Relaxed surfaces of Mn5Si3 (P63/mcm)

Miller indices refer to the conventional cell with roughly a = 6.8 Å, c = 4.7 Å. A slab's termination, or an adsorbate's site, needn't be the most stable one. Unless it was free, the lattice is the bulk crystal's, which may come from another functional.

A (31-40) slab (80 Mn and 48 Si atoms, net moment 3.7 μB), relaxed in PBEsol with the first 47 atoms held:
128
Lattice="4.5664 0 0 0 24.1407 0 0 0 27.4201" pbc="T T F"
Mn 3.425 21.039 11.405
Mn 1.142 2.962 11.505
Mn 0 5.575 11.567
Mn 2.283 5.575 11.567
Si 1.142 7.615 11.734
Si 1.142 22.065 11.664
Si 3.425 13.711 11.944
Si 3.425 23.401 12.014
Mn 0 15.751 12.111
Mn 2.283 15.751 12.111
Mn 3.425 18.364 12.174
Mn 1.142 0.287 12.273
Si 3.425 10.189 12.342
Mn 1.142 19.91 12.516
Mn 3.425 7.911 12.764
Si 1.142 17.632 12.938
Mn 3.425 3.393 13.007
Mn 1.142 9.457 13.106
Mn 0 12.07 13.168
Mn 2.283 12.07 13.168
Si 1.142 4.419 13.266
Si 1.142 14.11 13.335
Si 3.425 20.206 13.546
Si 3.425 5.756 13.615
Mn 0 22.246 13.713
Mn 2.283 22.246 13.713
Mn 3.425 0.718 13.775
Mn 1.142 6.782 13.874
Si 3.425 16.685 13.943
Mn 1.142 2.265 14.117
Mn 3.425 14.406 14.365
Si 1.142 24.127 14.539
Mn 3.425 9.888 14.608
Mn 1.142 15.952 14.707
Mn 0 18.565 14.77
Mn 2.283 18.565 14.77
Si 1.142 10.915 14.867
Si 1.142 20.605 14.937
Si 3.425 2.56 15.147
Si 3.425 12.251 15.217
Mn 0 4.6 15.314
Mn 2.283 4.6 15.314
Mn 3.425 7.214 15.376
Mn 1.142 13.277 15.476
Si 3.425 23.18 15.545
Mn 1.142 8.76 15.719
Mn 3.425 20.901 15.966
Si 3.425 18.32 7.139
Si 3.425 14.763 7.399
Mn 0.012 20.369 7.469
Mn 2.271 20.369 7.469
Mn 3.425 22.772 7.457
Si 1.142 22.364 7.818
Mn 1.142 0.557 7.98
Mn 3.425 8.062 8.254
Si 1.142 9.143 8.279
Mn 1.142 14.094 8.266
Mn 0.001 16.562 8.336
Mn 2.282 16.562 8.336
Si 1.142 18.562 8.33
Si 3.425 0.786 8.418
Mn 3.425 12.699 8.419
Si 3.425 10.402 8.595
Mn 2.298 2.722 9.022
Mn 4.551 2.722 9.022
Mn 3.425 5.321 9.003
Mn 1.142 11.541 9.017
Si 3.425 21.256 9.22
Mn 1.142 7.025 9.401
Si 1.142 4.693 9.498
Mn 3.425 18.972 9.519
Mn 3.425 14.537 9.796
Mn 1.142 20.476 9.871
Mn 2.293 23.217 9.887
Mn 4.557 23.217 9.887
Si 1.142 15.537 10.099
Si 1.142 1.096 10.209
Si 3.425 7.245 10.423
Mn 0.007 9.303 10.443
Mn 2.277 9.303 10.443
Si 3.425 16.875 10.388
Mn 3.425 11.806 10.592
Mn 1.142 17.912 10.602
Si 3.425 3.683 10.788
Mn 1.142 13.407 10.964
Mn 3.425 1.383 11.102
Si 1.142 11.141 11.354
Si 1.142 6.49 16.158
Mn 3.425 16.382 16.293
Mn 1.142 22.527 16.339
Mn 0.008 0.877 16.438
Mn 2.275 0.877 16.438
Si 1.142 2.938 16.47
Si 1.142 17.43 16.508
Si 3.425 9.029 16.737
Si 3.425 18.76 16.788
Mn 2.308 11.11 16.948
Mn 4.542 11.11 16.948
Mn 3.425 13.836 17.02
Si 3.425 5.533 17.103
Mn 1.142 19.763 17.057
Mn 1.142 15.317 17.369
Mn 3.425 3.238 17.47
Si 1.142 13.012 17.692
Mn 1.142 4.793 17.864
Mn 3.425 22.852 17.9
Mn 2.297 7.369 18.034
Mn 4.553 7.369 18.034
Si 1.142 9.426 18.081
Mn 1.142 21.684 18.391
Si 1.142 24.033 18.37
Si 3.425 1.16 18.576
Si 3.425 15.737 18.58
Mn 2.285 17.749 18.557
Mn 4.565 17.749 18.557
Mn 3.425 20.262 18.58
Mn 1.142 2.346 18.749
Si 3.425 11.93 19.012
Mn 3.425 9.575 19.081
Mn 3.425 5.007 19.384
Mn 2.288 13.919 19.431
Mn 4.562 13.919 19.431
Si 1.142 19.599 19.431
Mn 1.142 11.375 19.463
Si 1.142 15.983 19.739
Si 1.142 6.09 19.788
Si 3.425 7.42 20.209
Mn 1.142 8.447 20.212

A (11-21) slab (80 Mn and 48 Si atoms), relaxed in PBEsol:
128
Lattice="11.3062 0 0 0 11.6012 0 0 0 25.0474" pbc="T T F"
Si 2.322 0 7.131
Mn 4.277 1.326 7.17
Mn 4.277 10.275 7.17
Si 8.139 5.801 7.343
Si 5.407 3.429 7.425
Si 5.407 8.173 7.425
Si 10.973 2.388 7.503
Si 10.973 9.213 7.503
Mn 5.687 5.801 7.801
Mn 11.279 0 7.869
Mn 1.949 1.951 8.322
Mn 7.618 3.823 8.306
Mn 7.618 7.778 8.306
Mn 1.949 9.65 8.322
Mn 8.884 1.388 8.432
Mn 3.259 4.37 8.383
Mn 3.259 7.232 8.383
Mn 8.884 10.213 8.432
Mn 0.48 4.435 8.6
Mn 0.48 7.166 8.6
Mn 6.103 1.303 8.652
Mn 6.103 10.298 8.652
Mn 3.84 0 9.32
Si 9.675 3.489 9.345
Mn 9.567 5.801 9.33
Si 9.675 8.112 9.345
Si 4.008 2.309 9.408
Si 4.008 9.292 9.408
Si 1.467 0 9.734
Si 7.124 5.801 9.731
Mn 0.117 1.931 9.806
Mn 5.779 3.856 9.763
Mn 5.779 7.745 9.763
Mn 0.117 9.67 9.806
Si 4.44 5.801 9.924
Si 10.08 0 9.975
Si 7.472 2.346 10.231
Si 1.82 3.451 10.223
Si 1.82 8.15 10.223
Si 7.472 9.256 10.231
Mn 1.997 5.801 10.416
Mn 7.646 0 10.452
Mn 5.29 1.407 11.137
Mn 10.95 4.383 11.125
Mn 10.95 7.218 11.125
Mn 5.29 10.194 11.137
Mn 2.543 1.383 11.216
Mn 9.595 1.941 11.18
Mn 3.946 3.871 11.172
Mn 8.187 4.41 11.209
Mn 8.187 7.191 11.209
Mn 3.946 7.73 11.172
Mn 9.595 9.66 11.18
Mn 2.543 10.218 11.216
Mn 0.259 0 11.949
Mn 5.911 5.801 11.919
Si 0.402 2.292 12.128
Si 6.054 3.508 12.113
Si 6.054 8.093 12.113
Si 0.402 9.31 12.128
Si 9.099 0 12.439
Si 3.451 5.801 12.42
Mn 7.734 1.92 12.53
Mn 2.089 3.88 12.517
Mn 2.089 7.721 12.517
Mn 7.734 9.681 12.53
Si 6.371 0 12.627
Si 0.723 5.801 12.608
Si 3.768 2.292 12.934
Si 9.42 3.509 12.919
Si 9.42 8.092 12.919
Si 3.768 9.309 12.934
Mn 3.911 0 13.128
Mn 9.563 5.801 13.098
Mn 1.635 1.39 13.839
Mn 7.28 4.417 13.831
Mn 7.28 7.184 13.831
Mn 1.635 10.211 13.839
Mn 10.178 1.417 13.923
Mn 5.876 1.93 13.875
Mn 0.227 3.859 13.867
Mn 4.533 4.393 13.91
Mn 4.533 7.208 13.91
Mn 0.227 7.742 13.867
Mn 5.876 9.672 13.875
Mn 10.178 10.184 13.923
Mn 7.825 0 14.631
Mn 2.176 5.801 14.595
Si 8.002 2.35 14.824
Si 2.35 3.455 14.816
Si 2.35 8.146 14.816
Si 8.002 9.251 14.824
Si 5.382 0 15.123
Si 11.049 5.801 15.073
Mn 9.705 3.87 15.241
Mn 9.705 7.732 15.241
Si 2.699 0 15.316
Mn 4.044 1.944 15.284
Si 8.355 5.801 15.313
Mn 4.044 9.657 15.284
Si 5.815 3.491 15.639
Si 5.815 8.11 15.639
Mn 0.256 0 15.718
Si 0.148 2.311 15.704
Mn 5.983 5.801 15.725
Si 0.148 9.29 15.704
Mn 9.342 1.365 16.447
Mn 3.719 4.497 16.395
Mn 3.719 7.104 16.395
Mn 9.342 10.236 16.447
Mn 0.939 4.413 16.616
Mn 0.939 7.188 16.616
Mn 6.563 1.43 16.664
Mn 2.204 1.978 16.741
Mn 7.873 3.849 16.726
Mn 7.873 7.752 16.726
Mn 2.204 9.623 16.741
Mn 6.563 10.171 16.664
Mn 4.136 0 17.247
Mn 9.848 5.801 17.179
Si 10.155 3.413 17.545
Si 10.155 8.188 17.545
Si 4.416 2.372 17.622
Si 4.416 9.229 17.622
Si 1.684 0 17.705
Mn 5.543 4.475 17.876
Si 7.499 5.801 17.917
Mn 5.543 7.126 17.876
